Relaxed structures from a DFT study of CH adsorbed on Ru(0001) precovered with 5.9 N per nm²

They can include metastable forms and reference structures, such as a clean host or a free molecule. Learned potentials proposed many of the starting structures, and made any amorphous part.

A slab (CHN6Ru64), relaxed in rev-vdW-DF2 with the first 32 atoms held:
72
Lattice="10.8425 0 0 -5.4212 9.3898 0 0 0 22.5" pbc="T T F"
Ru 0 1.565 6
Ru 2.711 1.565 6
Ru 5.421 1.565 6
Ru 8.132 1.565 6
Ru -1.355 3.912 6
Ru 1.355 3.912 6
Ru 4.066 3.912 6
Ru 6.777 3.912 6
Ru -2.711 6.26 6
Ru 0 6.26 6
Ru 2.711 6.26 6
Ru 5.421 6.26 6
Ru -4.066 8.607 6
Ru -1.355 8.607 6
Ru 1.355 8.607 6
Ru 4.066 8.607 6
Ru 1.355 0.783 8.138
Ru 4.066 0.783 8.138
Ru 6.777 0.783 8.138
Ru 9.487 0.783 8.138
Ru 0 3.13 8.138
Ru 2.711 3.13 8.138
Ru 5.421 3.13 8.138
Ru 8.132 3.13 8.138
Ru -1.355 5.477 8.138
Ru 1.355 5.477 8.138
Ru 4.066 5.477 8.138
Ru 6.777 5.477 8.138
Ru -2.711 7.825 8.138
Ru 0 7.825 8.138
Ru 2.711 7.825 8.138
Ru 5.421 7.825 8.138
Ru 8.145 1.562 10.249
Ru 2.71 6.255 10.243
Ru -0.006 1.564 10.25
Ru 2.714 1.561 10.275
Ru 5.419 1.566 10.294
Ru -1.349 3.906 10.287
Ru 1.362 3.923 10.29
Ru 4.065 3.918 10.251
Ru 6.769 3.922 10.28
Ru -2.717 6.268 10.25
Ru -0.013 6.269 10.29
Ru 5.407 6.253 10.285
Ru -4.053 8.602 10.29
Ru -1.366 8.602 10.255
Ru 1.374 8.611 10.288
Ru 4.07 8.62 10.297
Ru 1.391 0.783 12.387
Ru 4.064 0.806 12.382
Ru 6.759 0.781 12.391
Ru 2.697 3.08 12.386
Ru 5.454 3.112 12.384
Ru 0.042 3.193 12.398
Ru 8.102 3.16 12.389
Ru -1.315 5.403 12.399
Ru 1.273 5.485 12.407
Ru 6.749 5.471 12.391
Ru 0.054 7.837 12.391
Ru 2.708 7.82 12.45
Ru 5.433 7.809 12.398
Ru 9.496 0.783 12.518
Ru 4.081 5.477 12.479
Ru -2.743 7.833 12.477
N 0.173 1.66 13.527
N 7.999 1.653 13.526
N 4.084 3.79 13.486
N -2.718 6.14 13.49
N 2.586 6.229 13.543
N -1.267 8.664 13.484
C 4.135 8.537 13.707
H 4.142 8.479 14.805

A slab (CHN6Ru64), relaxed in rev-vdW-DF2 with the first 32 atoms held:
72
Lattice="10.8425 0 0 -5.4212 9.3898 0 0 0 22.5" pbc="T T F"
Ru 0 1.565 6
Ru 2.711 1.565 6
Ru 5.421 1.565 6
Ru 8.132 1.565 6
Ru -1.355 3.912 6
Ru 1.355 3.912 6
Ru 4.066 3.912 6
Ru 6.777 3.912 6
Ru -2.711 6.26 6
Ru 0 6.26 6
Ru 2.711 6.26 6
Ru 5.421 6.26 6
Ru -4.066 8.607 6
Ru -1.355 8.607 6
Ru 1.355 8.607 6
Ru 4.066 8.607 6
Ru 1.355 0.783 8.138
Ru 4.066 0.783 8.138
Ru 6.777 0.783 8.138
Ru 9.487 0.783 8.138
Ru 0 3.13 8.138
Ru 2.711 3.13 8.138
Ru 5.421 3.13 8.138
Ru 8.132 3.13 8.138
Ru -1.355 5.477 8.138
Ru 1.355 5.477 8.138
Ru 4.066 5.477 8.138
Ru 6.777 5.477 8.138
Ru -2.711 7.825 8.138
Ru 0 7.825 8.138
Ru 2.711 7.825 8.138
Ru 5.421 7.825 8.138
Ru -1.379 3.909 10.228
Ru 4.064 3.925 10.238
Ru 2.716 6.252 10.249
Ru -4.058 8.589 10.214
Ru -1.367 8.596 10.247
Ru -0.002 1.575 10.297
Ru 2.704 1.554 10.28
Ru 5.429 1.575 10.283
Ru 8.132 1.593 10.27
Ru 1.371 3.906 10.285
Ru 6.794 3.899 10.266
Ru -2.702 6.273 10.315
Ru 0.004 6.257 10.273
Ru 5.41 6.266 10.279
Ru 1.353 8.596 10.284
Ru 4.077 8.602 10.284
Ru 6.757 0.735 12.382
Ru 9.483 0.728 12.39
Ru 4.114 0.842 12.395
Ru 2.724 3.03 12.427
Ru 5.318 3.125 12.39
Ru -1.313 5.497 12.396
Ru 1.321 5.49 12.389
Ru 4.087 5.454 12.384
Ru 6.739 5.504 12.385
Ru 0.018 7.803 12.379
Ru 5.406 7.817 12.39
Ru 2.713 7.854 12.384
Ru 1.31 0.841 12.479
Ru 0.092 3.135 12.473
Ru 8.134 3.124 12.526
Ru -2.716 7.817 12.473
N 2.71 6.262 13.438
N 8.123 1.377 13.522
N -1.247 4.028 13.544
N 6.6 3.997 13.5
N -4.17 8.587 13.531
N -1.232 8.664 13.487
C 1.426 2.371 13.795
H 1.424 2.374 14.894

A slab (CHN6Ru64), relaxed in rev-vdW-DF2 with the first 32 atoms held:
72
Lattice="10.8425 0 0 -5.4212 9.3898 0 0 0 22.5" pbc="T T F"
Ru 0 1.565 6
Ru 2.711 1.565 6
Ru 5.421 1.565 6
Ru 8.132 1.565 6
Ru -1.355 3.912 6
Ru 1.355 3.912 6
Ru 4.066 3.912 6
Ru 6.777 3.912 6
Ru -2.711 6.26 6
Ru 0 6.26 6
Ru 2.711 6.26 6
Ru 5.421 6.26 6
Ru -4.066 8.607 6
Ru -1.355 8.607 6
Ru 1.355 8.607 6
Ru 4.066 8.607 6
Ru 1.355 0.783 8.138
Ru 4.066 0.783 8.138
Ru 6.777 0.783 8.138
Ru 9.487 0.783 8.138
Ru 0 3.13 8.138
Ru 2.711 3.13 8.138
Ru 5.421 3.13 8.138
Ru 8.132 3.13 8.138
Ru -1.355 5.477 8.138
Ru 1.355 5.477 8.138
Ru 4.066 5.477 8.138
Ru 6.777 5.477 8.138
Ru -2.711 7.825 8.138
Ru 0 7.825 8.138
Ru 2.711 7.825 8.138
Ru 5.421 7.825 8.138
Ru 5.432 1.575 10.247
Ru 4.064 8.609 10.244
Ru 0.007 1.561 10.274
Ru 2.723 1.579 10.274
Ru 8.142 1.563 10.287
Ru -1.353 3.934 10.262
Ru 1.339 3.908 10.29
Ru 4.082 3.91 10.251
Ru 6.765 3.902 10.311
Ru -2.698 6.252 10.262
Ru -0.017 6.254 10.261
Ru 2.719 6.262 10.291
Ru 5.415 6.258 10.274
Ru -4.079 8.614 10.281
Ru -1.36 8.6 10.284
Ru 1.365 8.621 10.283
Ru 4.023 0.715 12.393
Ru 1.447 0.78 12.407
Ru 6.804 0.772 12.389
Ru 2.649 3.136 12.392
Ru 8.124 3.098 12.399
Ru 1.385 5.48 12.388
Ru 4.065 5.497 12.385
Ru 6.735 5.489 12.386
Ru 2.684 7.814 12.388
Ru 5.437 7.782 12.391
Ru -2.757 7.901 12.393
Ru 0.03 7.862 12.384
Ru 9.484 0.776 12.464
Ru 0.017 3.096 12.457
Ru 5.436 3.142 12.475
Ru -1.356 5.489 12.513
N 5.435 1.448 13.487
N 3.968 3.971 13.494
N -2.873 6.364 13.514
N 0.152 6.354 13.519
N 4.052 8.504 13.489
N -1.433 3.812 13.558
C 0.133 1.521 13.684
H 0.079 1.471 14.781
